Relaxed structures from a DFT study of an O vacancy near the interface of amorphous Al2O3 on amorphous In3GaZn2O8

They can include metastable forms and reference structures, such as a clean host or a free molecule. Learned potentials proposed many of the starting structures, and made any amorphous part.

A periodic cell (Al52Ga10In30O157Zn20, charge +1, net moment 1 μB), relaxed in r2SCAN:
269
Lattice="11 0 0 0 11 0 0 0 26.1985" pbc="T T T"
O 7.615 9.497 0.256
In 8.191 3.45 0.359
O 0.206 10.018 0.393
Zn 3.427 0.261 0.602
O 5.491 7.142 0.569
In 2.527 3.686 0.719
O 9.3 5.016 1.033
O 5.88 3.116 1.054
Ga 5.709 5.236 1.069
In 9.412 8.97 1.135
Zn 7.5 0.358 1.164
In 3.418 7.403 1.159
O 1.266 7.692 1.164
O 3.826 5.196 1.433
In 0.137 5.898 1.49
O 9.017 2.047 1.661
O 3.215 9.636 1.693
O 3.189 1.897 1.819
Zn 10.923 2.311 1.802
Zn 1.308 9.683 2.107
O 0.983 3.871 2.311
O 5.947 0.054 2.363
O 9.48 7.343 2.379
O 8.826 10.451 2.578
O 0.794 0.685 2.681
In 5.276 1.997 2.725
O 6.525 5.606 2.728
Zn 8.45 5.612 2.699
O 3.929 7.229 3.187
Zn 4.127 5.134 3.448
Ga 2.312 1.471 3.484
Zn 8.81 2.685 3.526
In 4.269 9.424 3.546
O 0.594 6.425 3.635
O 0.179 9.318 3.678
Ga 10.204 10.937 3.741
O 7.115 1.926 3.914
O 9.424 4.443 4.021
O 4.7 3.435 4.1
Ga 10.197 7.615 4.143
O 3.647 0.382 4.213
O 6.131 8.883 4.204
In 7.202 10.668 4.191
In 0.639 4.349 4.372
Zn 2.329 7.066 4.366
O 10.013 1.532 4.597
In 6.406 6.857 4.586
O 2.662 5.226 4.835
O 1.779 2.515 4.909
O 8.536 7.11 5.005
O 2.939 8.712 5.213
Zn 1.156 9.406 5.428
O 8.957 10.191 5.453
In 6.272 2.881 5.578
O 6.825 4.981 5.662
O 10.843 8.012 5.926
Zn 4.321 0.491 6.044
O 6.373 0.465 6.015
In 8.94 4.947 6.086
In 3.093 3.887 6.277
O 0.103 4.8 6.341
O 5.117 6.896 6.267
In 9.124 1.071 6.482
Zn 1.17 1.543 6.552
O 4.5 2.371 6.598
O 8.083 2.953 6.749
In 8.901 8.389 6.852
O 1.145 10.618 6.874
Zn 0.377 6.516 7.136
In 3.881 8.247 7.14
Zn 5.845 5.46 7.323
O 10.597 1.996 7.511
O 4.285 10.299 7.614
O 9.342 6.388 7.664
O 2.11 2.784 7.777
O 1.782 7.734 7.893
O 7.168 8.728 7.949
In 6.424 10.744 8.034
O 4.149 4.691 8.088
Ga 0.921 9.444 8.248
O 8.358 0.541 8.391
In 3.999 2.508 8.71
O 10.161 9.117 8.791
O 5.941 1.693 8.931
In 7.767 2.771 8.863
O 6.811 4.812 8.919
In 0.354 3.006 9.114
O 4.372 8.013 9.248
Zn 8.621 5.586 9.274
O 9.428 3.845 9.746
Zn 2.271 7.477 9.839
In 6.558 8.129 9.886
O 1.801 9.636 9.866
In 3.939 10.098 9.871
O 3.236 1.069 10.03
In 4.803 5.197 10.056
In 9.235 0.07 10.207
O 6.074 10.173 10.205
O 10.826 1.342 10.414
O 1.781 3.722 10.429
O 8.494 7.186 10.429
Ga 10.15 8.034 10.353
O 0.521 6.885 10.65
Zn 1.463 0.42 10.678
O 4.61 3.244 10.727
Zn 5.952 1.671 10.933
O 7.944 1.688 10.906
O 3.191 6.287 11.081
O 6.011 6.471 11.167
O 9.854 9.499 11.535
Ga 2.976 2.72 11.559
In 9.237 2.975 11.882
In 1.41 5.291 11.878
O 3.741 9.512 11.994
Zn 7.854 6.398 12.165
O 2.083 1.266 12.34
In 4.489 7.46 12.299
O 10.785 4.087 12.544
O 5.283 1.213 12.669
O 7.958 4.551 12.681
O 6.257 8.552 12.68
Zn 5.537 10.331 12.705
O 2.855 4.034 12.859
O 10.005 1.427 13.332
Ga 9.93 8.939 13.304
O 8.708 7.539 13.547
Ga 0.83 1.431 13.627
In 2.45 9.466 13.607
O 0.63 8.345 13.729
O 3.385 7.53 14.003
Ga 5.868 2.004 14.185
O 1.009 5.62 14.161
O 5.594 3.859 14.259
Al 7.378 4.2 14.289
Al 10.989 4.223 14.271
Zn 3.768 4.487 14.377
O 7.67 2.43 14.494
In 7.14 8.556 14.563
O 6.336 10.49 14.639
O 1.272 10.906 14.558
O 0.902 2.829 14.813
O 9.392 9.93 14.809
Al 0.785 7.102 14.985
In 9.154 1.108 15.229
O 9.546 4.442 15.315
O 7.272 5.668 15.378
O 3.107 9.419 15.69
Al 3.651 7.672 15.83
O 5.23 1.586 15.922
O 4.034 5.805 15.898
O 10.23 7.271 15.867
O 5.627 7.711 15.933
Al 8.944 6.042 15.983
Al 1.837 10.525 16.226
Al 6.126 0.081 16.256
O 3.01 3.572 16.282
O 1.937 6.979 16.297
Al 9.77 8.969 16.279
Al 5.746 5.895 16.401
Al 1.276 2.675 16.573
O 8.095 8.443 16.619
Al 2.364 5.246 16.689
O 7.808 0.425 16.756
O 2.119 1.142 16.805
O 10.423 2.067 16.861
Al 4.556 2.924 16.907
O 0.289 9.723 16.919
O 0.669 4.411 17.002
Al 9.785 3.744 17.208
O 5.723 4.24 17.238
O 5.514 9.88 17.395
Al 6.542 8.31 17.48
O 8.874 5.31 17.608
O 8.03 2.968 17.761
O 3.882 7.78 17.894
O 6.59 6.473 17.984
Al 7.267 4.529 18.107
O 2.607 10.272 18.188
Al 7.887 1.306 18.273
Al 4.099 9.439 18.33
O 4.218 2.092 18.404
O 2.53 5.335 18.465
Al 2.569 1.17 18.608
O 1.444 2.626 18.633
Al 0.825 9.645 18.631
Al 2.676 7.008 18.92
O 10.211 3.636 19.047
Al 1.067 4.401 19.063
O 6.464 0.681 19.158
Al 10.794 1.918 19.196
O 6.839 8.627 19.245
O 9.284 0.903 19.262
O 1.336 8.083 19.254
O 10.166 9.171 19.344
O 0.815 0.271 19.418
O 0.104 5.838 19.615
Al 7.221 6.894 19.69
Al 5.083 1.672 19.906
O 7.487 4.831 19.875
Al 9.444 5.097 19.923
Al 10.656 7.534 20.008
O 8.929 6.875 20.096
O 4.512 9.461 20.15
O 3.325 0.983 20.336
Al 6.411 10.096 20.253
Al 9.507 10.482 20.285
O 3.347 6.832 20.552
O 5.883 2.973 20.906
O 1.795 4.167 20.907
O 5.905 6.496 20.864
O 0.143 2.01 20.957
O 7.994 10.29 21.094
Al 1.04 0.438 21.22
Al 6.131 4.747 21.257
Al 4.766 7.841 21.259
O 5.564 0.536 21.392
Al 3.886 10.684 21.431
Al 2.852 5.435 21.538
O 9.823 4.611 21.621
O 2.149 9.997 21.748
O 10.546 10.568 21.734
O 0.102 7.592 21.767
O 6.104 8.877 21.946
Al 1.11 2.936 22.028
O 4.3 4.626 22.132
Al 6.374 1.916 22.311
Al 1.76 8.118 22.359
Al 0.061 5.703 22.53
Al 7.498 9.612 22.636
O 1.692 1.322 22.72
O 8.089 2.295 22.691
O 1.81 6.246 22.742
O 3.616 8.092 22.672
O 7.158 4.906 22.828
Al 8.794 4.069 22.977
Al 10.362 9.922 23.323
O 4.015 10.793 23.252
O 0.652 3.945 23.366
O 8.951 8.869 23.358
O 7.014 0.028 23.649
Al 2.296 10.876 23.584
O 5.577 2.705 23.724
O 9.719 5.842 23.736
Al 4.475 4.179 23.83
O 0.972 9.253 23.86
Al 8.467 1.419 24.222
O 4.902 6.014 24.201
Al 6.66 5.778 24.303
Al 9.192 7.368 24.35
Al 4.123 7.659 24.289
O 9.99 0.345 24.418
Al 5.372 10.657 24.365
O 9.341 3.282 24.587
O 7.494 7.221 24.811
O 5.33 8.931 24.798
Al 0.073 3.722 25.016
O 2.07 0.216 25.279
O 3.901 3.437 25.317
O 2.741 7.896 25.328
Al 0.374 0.536 25.645
O 7.405 1.69 25.632
Al 5.524 2.389 25.583
O 10.305 7.844 25.584
O 4.966 0.696 25.709
O 6.712 4.736 25.682
Al 1.013 8.444 25.687
Al 6.526 8.264 25.931
O 0.423 2.245 26.021
O 0.999 4.875 25.979

A periodic cell (Al52Ga10In30O157Zn20, charge +1, net moment 1 μB), relaxed in r2SCAN:
269
Lattice="11 0 0 0 11 0 0 0 26.1985" pbc="T T T"
In 8.182 3.404 0.342
O 7.519 9.366 0.275
O 5.383 6.969 0.422
O 0.162 9.924 0.381
Zn 3.455 0.185 0.64
In 2.453 3.596 0.8
O 9.201 5.009 1.03
O 5.883 3.06 1.121
Ga 5.647 5.113 1.071
In 9.345 8.893 1.142
Zn 7.436 0.283 1.161
In 3.36 7.311 1.153
O 1.216 7.605 1.164
O 3.769 5.108 1.475
In 0.061 5.834 1.493
O 8.99 2.001 1.652
O 3.18 9.56 1.695
Zn 10.89 2.209 1.794
O 3.164 1.814 1.861
Zn 1.264 9.6 2.083
O 0.899 3.793 2.332
O 5.9 0.003 2.379
O 9.425 7.288 2.416
O 8.782 10.403 2.563
O 0.764 0.605 2.679
O 6.456 5.593 2.716
Zn 8.383 5.565 2.719
In 5.232 1.945 2.777
O 3.904 7.186 3.172
Ga 2.268 1.384 3.505
Zn 8.784 2.647 3.512
Zn 4.128 5.106 3.469
In 4.244 9.37 3.541
O 0.562 6.364 3.635
O 0.144 9.258 3.67
Ga 10.161 10.873 3.745
O 7.093 1.88 3.92
O 9.382 4.406 4.027
O 4.682 3.406 4.148
O 3.631 0.328 4.231
Ga 10.173 7.559 4.152
O 6.107 8.844 4.211
In 7.177 10.628 4.199
In 0.606 4.294 4.388
Zn 2.298 7.018 4.354
O 9.992 1.492 4.574
In 6.39 6.825 4.603
O 2.631 5.183 4.831
O 1.765 2.463 4.911
O 8.514 7.073 5.034
O 2.918 8.659 5.204
Zn 1.138 9.362 5.412
O 8.953 10.163 5.439
In 6.278 2.84 5.597
O 6.807 4.946 5.67
O 10.833 7.971 5.927
O 6.37 0.436 6.022
Zn 4.313 0.453 6.053
In 8.921 4.932 6.095
In 3.115 3.837 6.245
O 5.097 6.861 6.271
O 0.074 4.767 6.35
In 9.131 1.048 6.476
Zn 1.184 1.504 6.569
O 4.507 2.326 6.617
O 8.089 2.929 6.753
In 8.901 8.364 6.86
O 1.151 10.581 6.853
Zn 0.37 6.482 7.145
In 3.866 8.22 7.135
Zn 5.836 5.434 7.332
O 10.605 1.951 7.519
O 4.283 10.268 7.616
O 9.34 6.37 7.677
O 2.112 2.771 7.765
O 1.775 7.712 7.89
O 7.161 8.715 7.933
In 6.424 10.735 8.043
O 4.148 4.669 8.093
Ga 0.921 9.424 8.24
O 8.359 0.527 8.388
In 3.999 2.512 8.719
O 10.16 9.109 8.782
O 5.944 1.684 8.938
In 7.77 2.761 8.865
O 6.812 4.808 8.932
In 0.363 3.002 9.101
O 4.371 7.996 9.242
Zn 8.624 5.577 9.291
O 9.437 3.835 9.736
Zn 2.274 7.484 9.837
In 6.557 8.114 9.863
O 1.805 9.632 9.854
In 3.944 10.092 9.862
O 3.247 1.064 10.026
In 4.804 5.205 10.063
In 9.246 0.077 10.204
O 6.079 10.153 10.203
Ga 10.149 8.036 10.349
O 10.841 1.342 10.408
O 1.801 3.718 10.414
O 8.493 7.189 10.43
O 0.521 6.888 10.633
Zn 1.476 0.421 10.669
O 4.62 3.249 10.731
Zn 5.959 1.693 10.939
O 7.951 1.692 10.907
O 3.2 6.306 11.086
O 6.008 6.492 11.18
O 9.85 9.504 11.527
Ga 2.987 2.726 11.562
In 9.243 2.99 11.876
In 1.425 5.302 11.852
O 3.754 9.542 11.989
Zn 7.854 6.432 12.177
O 2.103 1.261 12.339
In 4.492 7.492 12.305
O 10.802 4.102 12.507
O 5.291 1.23 12.675
O 7.965 4.576 12.66
O 6.263 8.575 12.713
Zn 5.559 10.354 12.69
O 2.875 4.056 12.844
O 10.025 1.451 13.312
Ga 9.95 8.968 13.302
Ga 0.844 1.466 13.618
O 8.727 7.563 13.562
In 2.477 9.546 13.619
O 0.661 8.41 13.706
O 3.393 7.609 14.006
O 1.012 5.678 14.107
Ga 5.892 2.019 14.187
Al 0.018 4.263 14.228
O 5.612 3.877 14.251
Al 7.394 4.229 14.273
Zn 3.784 4.488 14.375
O 7.691 2.458 14.477
In 7.178 8.626 14.571
O 1.287 10.963 14.59
O 6.379 10.564 14.656
O 0.972 2.892 14.76
O 9.424 9.965 14.811
Al 0.813 7.155 14.948
In 9.174 1.141 15.213
O 9.564 4.491 15.244
O 7.282 5.714 15.355
O 3.122 9.478 15.723
O 10.259 7.331 15.842
Al 3.658 7.729 15.823
O 5.267 1.639 15.941
O 4.058 5.865 15.877
Al 8.981 6.089 15.909
O 5.639 7.782 15.936
Al 6.17 0.145 16.282
O 3.042 3.628 16.265
O 1.956 7.03 16.264
Al 9.807 9.021 16.296
Al 1.851 10.584 16.257
Al 5.763 5.966 16.382
Al 1.288 2.718 16.53
O 8.116 8.515 16.627
O 10.441 2.121 16.729
Al 2.393 5.308 16.671
O 7.861 0.45 16.79
O 2.141 1.206 16.83
Al 4.582 2.985 16.902
O 0.695 4.444 16.962
O 0.32 9.776 16.974
Al 9.814 3.767 17.159
O 5.75 4.305 17.212
O 5.516 9.957 17.412
O 8.904 5.349 17.528
Al 6.546 8.389 17.46
O 8.075 3.005 17.685
O 3.907 7.826 17.944
Al 7.323 4.574 18.002
O 6.62 6.542 17.977
O 2.627 10.36 18.227
Al 7.974 1.369 18.283
O 4.244 2.183 18.418
O 2.537 5.402 18.438
Al 4.106 9.494 18.354
Al 2.596 1.256 18.636
O 1.468 2.699 18.671
Al 0.886 9.722 18.7
O 10.237 3.683 19.015
Al 1.028 4.523 18.991
Al 2.733 7.033 18.997
O 6.522 0.796 19.173
O 6.828 8.722 19.229
O 9.353 1.023 19.343
O 0.009 5.99 19.318
Al 10.884 2.033 19.383
O 1.439 8.172 19.356
O 10.212 9.248 19.369
O 0.848 0.33 19.555
Al 7.233 7.028 19.646
O 7.612 4.791 19.758
Al 9.469 5.182 19.83
Al 5.109 1.763 19.912
Al 10.661 7.595 19.97
O 8.905 6.953 20.086
O 4.514 9.507 20.182
Al 6.45 10.188 20.255
Al 9.576 10.562 20.328
O 3.392 1.049 20.358
O 3.456 6.708 20.614
O 1.483 4.517 20.838
O 5.993 6.473 20.872
O 5.794 3.149 20.972
O 0.345 2.164 21.09
Al 6.52 4.784 21.132
O 8.04 10.296 21.095
Al 4.791 7.836 21.292
Al 1.071 0.55 21.374
O 5.631 0.632 21.392
O 9.764 4.695 21.536
Al 3.94 10.737 21.451
Al 2.704 5.476 21.652
O 0.116 7.549 21.701
O 10.567 10.64 21.82
O 6.122 8.886 21.93
O 2.176 10.127 21.942
Al 1.471 3.123 22.093
Al 6.338 2.038 22.334
O 3.22 3.981 22.485
Al 0.052 5.681 22.479
Al 1.685 8.141 22.489
Al 7.534 9.574 22.622
O 8.068 2.277 22.704
O 3.598 8.11 22.671
O 1.844 1.465 22.823
O 7.23 4.85 22.787
O 1.763 6.33 22.883
Al 8.913 4.076 22.988
O 0.54 3.969 23.335
O 4.175 10.858 23.261
O 8.942 8.785 23.36
Al 10.338 9.863 23.359
Al 2.498 0.075 23.62
O 9.702 5.786 23.713
O 7.096 10.926 23.718
O 5.507 2.717 23.754
Al 4.2 3.981 23.901
O 0.81 9.014 23.912
O 4.785 5.823 23.953
Al 8.442 1.351 24.218
Al 6.551 5.617 24.24
Al 4.062 7.554 24.273
O 9.973 0.284 24.448
Al 9.127 7.275 24.361
Al 5.46 10.581 24.424
O 9.341 3.223 24.611
O 7.404 7.076 24.745
O 5.286 8.838 24.778
Al 0.081 3.647 24.999
O 2.075 0.084 25.286
O 2.696 7.776 25.332
O 3.852 3.286 25.458
Al 0.374 0.441 25.644
O 7.376 1.65 25.632
Al 5.527 2.36 25.632
O 6.599 4.593 25.635
O 4.992 0.634 25.746
O 10.189 7.708 25.667
Al 0.929 8.309 25.673
Al 6.471 8.122 25.888
O 0.456 2.159 26.009
O 0.961 4.794 26.009

A periodic cell (Al52Ga10In30O157Zn20, charge +2), relaxed in HSE06:
269
Lattice="11 0 0 0 11 0 0 0 26.1985" pbc="T T T"
O 0.231 9.988 0.224
In 8.567 3.305 0.342
O 7.619 9.369 0.266
O 5.355 7.11 0.433
In 2.428 3.511 0.709
Zn 3.686 0.173 0.811
O 6.203 3.292 0.825
Ga 5.568 5.254 0.896
O 9.143 5.088 0.969
In 3.323 7.383 1.081
O 1.206 7.627 1.081
In 9.461 8.91 1.09
Zn 7.622 0.21 1.174
O 3.755 5.023 1.33
In 0.057 5.869 1.413
O 9.122 1.913 1.704
Zn 0.056 1.989 1.679
O 3.245 9.533 1.773
O 3.356 1.912 1.898
Zn 1.29 9.753 1.952
O 6.005 0.177 2.263
O 0.903 3.699 2.261
O 9.458 7.292 2.359
In 5.49 2.141 2.582
O 6.418 5.635 2.601
O 8.84 10.343 2.589
O 0.926 0.591 2.723
Zn 8.352 5.583 2.682
O 3.84 7.103 3.097
Zn 4.136 5.073 3.371
Ga 2.428 1.404 3.521
Zn 8.924 2.59 3.54
O 0.564 6.309 3.552
O 0.198 9.241 3.627
In 4.152 9.249 3.637
Ga 10.163 10.792 3.827
O 7.184 1.9 3.918
O 4.823 3.41 4.005
O 9.391 4.401 3.971
Ga 10.202 7.541 4.082
O 6.092 8.86 4.103
In 7.147 10.654 4.164
O 3.616 0.209 4.293
In 0.644 4.244 4.29
Zn 2.275 6.921 4.308
O 10.082 1.428 4.62
In 6.424 6.838 4.555
O 2.678 5.1 4.785
O 1.826 2.457 4.912
O 8.521 7.084 4.96
O 2.884 8.528 5.227
Zn 1.152 9.34 5.399
O 8.938 10.174 5.423
In 6.283 2.856 5.549
O 6.839 4.952 5.617
O 10.824 7.946 5.863
O 6.405 0.45 6.011
In 8.954 4.887 6.037
Zn 4.357 0.475 6.06
O 0.119 4.779 6.23
O 5.143 6.882 6.213
In 3.029 3.859 6.319
In 9.132 1.048 6.5
Zn 1.154 1.508 6.557
O 4.506 2.382 6.566
O 8.069 2.923 6.737
In 8.924 8.322 6.819
O 1.104 10.568 6.833
Zn 0.367 6.473 7.095
In 3.878 8.175 7.127
Zn 5.844 5.424 7.279
O 10.584 2.064 7.466
O 9.34 6.307 7.609
O 4.337 10.213 7.566
O 2.115 2.73 7.81
O 1.776 7.689 7.862
O 7.204 8.702 7.874
In 6.458 10.716 8.028
O 4.137 4.684 8.06
Ga 0.922 9.41 8.227
O 8.379 0.531 8.415
In 4.018 2.477 8.705
O 10.176 9.026 8.72
O 5.966 1.688 8.94
In 7.761 2.779 8.859
O 6.796 4.817 8.894
In 0.334 2.957 9.149
O 4.415 7.936 9.175
Zn 8.627 5.559 9.261
O 9.408 3.811 9.752
Zn 2.187 7.489 9.839
In 6.561 8.065 9.78
O 1.841 9.585 9.818
In 3.987 10.013 9.84
O 3.336 0.964 9.948
In 4.732 5.246 10.028
O 6.109 10.084 10.123
In 9.223 0.139 10.271
O 10.927 1.217 10.291
Ga 10.096 8.059 10.337
O 1.722 3.8 10.425
O 8.462 7.176 10.39
Zn 1.596 0.413 10.669
O 4.539 3.278 10.689
O 0.45 6.904 10.651
Zn 5.907 1.7 10.941
O 7.945 1.727 10.935
O 3.153 6.346 11.06
O 5.96 6.507 11.131
O 9.794 9.522 11.509
Ga 2.921 2.892 11.597
In 1.337 5.37 11.893
In 9.142 3.032 11.998
O 3.731 9.542 11.998
Zn 7.798 6.505 12.189
O 2.093 1.395 12.299
In 4.463 7.485 12.307
O 10.776 4.053 12.546
O 5.339 1.23 12.689
O 7.941 4.653 12.722
O 6.212 8.54 12.765
Zn 5.512 10.336 12.785
O 2.869 4.207 12.862
O 10.042 1.461 13.346
Ga 9.928 9.016 13.317
O 8.695 7.641 13.535
Ga 0.871 1.504 13.641
O 0.633 8.447 13.731
In 2.482 9.507 13.672
O 0.885 5.739 14.045
O 3.405 7.594 14.023
Ga 5.9 2.03 14.214
O 5.602 3.881 14.254
Al 7.36 4.256 14.319
Al 10.994 4.274 14.27
O 7.712 2.486 14.444
Zn 3.777 4.478 14.445
O 1.373 0.008 14.583
In 7.151 8.614 14.611
O 6.37 10.559 14.663
O 0.986 2.929 14.798
O 9.434 9.999 14.836
Al 0.769 7.172 14.965
In 9.181 1.162 15.251
O 9.587 4.494 15.349
O 7.297 5.682 15.449
O 3.112 9.466 15.736
O 4.064 5.865 15.929
O 10.225 7.335 15.871
Al 3.653 7.723 15.865
O 5.266 1.649 15.958
Al 8.98 6.075 16.028
O 5.646 7.748 15.961
O 1.946 7.003 16.23
Al 6.161 0.146 16.289
O 3.052 3.638 16.316
Al 9.798 9.039 16.319
Al 1.861 10.597 16.3
Al 5.757 5.944 16.456
Al 1.309 2.734 16.579
O 8.102 8.517 16.63
Al 2.429 5.335 16.734
O 7.841 0.484 16.778
O 10.462 2.125 16.775
O 2.128 1.219 16.881
Al 4.552 2.934 16.997
O 0.726 4.464 17.025
O 0.319 9.775 16.973
Al 9.807 3.745 17.21
O 5.723 4.271 17.281
O 5.514 9.942 17.371
Al 6.529 8.388 17.477
O 8.079 3.009 17.682
O 8.925 5.335 17.653
O 6.634 6.503 18.012
O 3.901 7.853 17.951
Al 7.296 4.548 18.074
O 2.592 10.347 18.219
Al 7.899 1.375 18.297
Al 4.108 9.537 18.354
O 4.187 2.107 18.489
O 2.576 5.464 18.488
O 1.458 2.72 18.716
Al 0.887 9.728 18.726
Al 2.523 1.224 18.753
Al 1.08 4.543 18.967
O 10.244 3.648 19.074
Al 2.801 7.082 19.101
O 6.462 0.802 19.168
O 6.81 8.716 19.218
O 9.299 1 19.298
Al 10.862 1.945 19.299
O 1.406 8.134 19.344
O 10.189 9.225 19.326
O 0.013 5.948 19.389
O 0.802 0.374 19.503
Al 7.205 7.052 19.677
O 7.61 4.697 19.833
Al 9.431 5.179 19.758
Al 10.652 7.59 19.94
Al 5.02 1.667 20.008
O 8.889 6.911 20.095
O 4.518 9.732 20.078
Al 6.32 10.177 20.246
Al 9.505 10.532 20.261
O 3.295 1.087 20.515
O 3.484 6.799 20.735
O 1.633 4.536 20.834
O 6.017 6.428 20.856
O 5.828 3.045 20.983
O 7.97 10.288 21.025
O 0.199 2.062 21.119
Al 6.39 4.72 21.141
O 5.633 0.576 21.44
O 1.945 10.056 21.54
Al 3.695 10.587 21.518
Al 0.956 0.522 21.588
O 9.919 4.608 21.565
Al 0.445 3.613 21.697
Al 4.865 7.611 21.666
O 0.037 7.665 21.696
Al 2.801 5.501 21.762
O 10.405 10.623 21.784
O 6.09 8.894 21.904
Al 6.434 1.941 22.276
Al 1.67 8.411 22.329
O 4.04 4.536 22.489
Al 0.091 6.053 22.595
O 3.531 8.663 22.556
Al 7.488 9.609 22.55
O 8.135 2.346 22.725
O 7.165 4.907 22.796
O 1.82 6.556 22.832
Al 8.841 4.248 23.037
O 3.984 0.209 23.312
O 0.684 4.201 23.306
Al 10.276 9.814 23.299
O 1.283 1.037 23.398
O 4.995 6.879 23.379
O 8.821 8.802 23.386
O 7.078 0.019 23.622
O 9.615 5.958 23.586
O 5.644 2.497 23.816
O 0.748 9.038 23.865
Al 4.391 3.799 23.97
Al 6.276 5.901 23.992
Al 8.473 1.21 24.066
Al 2.832 1.187 24.227
Al 3.999 8.121 24.157
Al 5.397 10.81 24.296
O 9.901 0.214 24.385
Al 9.022 7.341 24.412
O 9.431 3.499 24.59
O 5.302 9.145 24.847
O 3.226 2.853 24.896
Al 0.198 3.692 24.904
O 7.35 7.014 24.877
O 5.45 4.782 25.084
Al 0.56 0.478 25.207
O 2.718 7.987 25.31
O 2.307 0.297 25.628
O 7.672 1.632 25.6
Al 5.995 2.242 25.561
O 10.19 7.706 25.643
Al 0.927 8.403 25.593
O 5.129 0.75 25.768
O 0.404 2.164 25.875
Al 6.449 8.242 25.874
O 0.989 4.807 26.005
